Relaxed crystal structures

Co2PdPt2 (Cmmm), relaxed in r2SCAN:
{"group": "Cmmm", "cell": {"a": 3.79, "b": 18.823, "c": 3.831}, "sites": [["Pt", "2a", 0, 0, 0], ["Pt", "2c", 0.5, 0, 0.5], ["Co", "4i", 0, 0.4009, 0], ["Co", "4j", 0, 0.0985, 0.5], ["Pd", "4i", 0, 0.195, 0], ["Pt", "4j", 0, 0.3068, 0.5]]}

Co2Pd2Pt (P4/mmm), relaxed in r2SCAN:
{"group": "P4/mmm", "cell": {"a": 2.687, "c": 18.817}, "sites": [["Co", "1a", 0, 0, 0], ["Pt", "2h", 0.5, 0.5, 0.0987], ["Co", "2g", 0, 0, 0.1975], ["Pd", "2h", 0.5, 0.5, 0.2931], ["Pd", "2g", 0, 0, 0.4043], ["Co", "1d", 0.5, 0.5, 0.5]]}

Co2Pd2Pt (Cmcm), relaxed in r2SCAN:
{"group": "Cmcm", "cell": {"a": 2.695, "b": 23.286, "c": 4.339}, "sites": [["Pt", "4c", 0, 0.0355, 0.25], ["Co", "4c", 0, 0.6304, 0.25], ["Co", "4c", 0, 0.4334, 0.25], ["Pd", "4c", 0, 0.2289, 0.25], ["Pd", "4c", 0, 0.8388, 0.25]]}
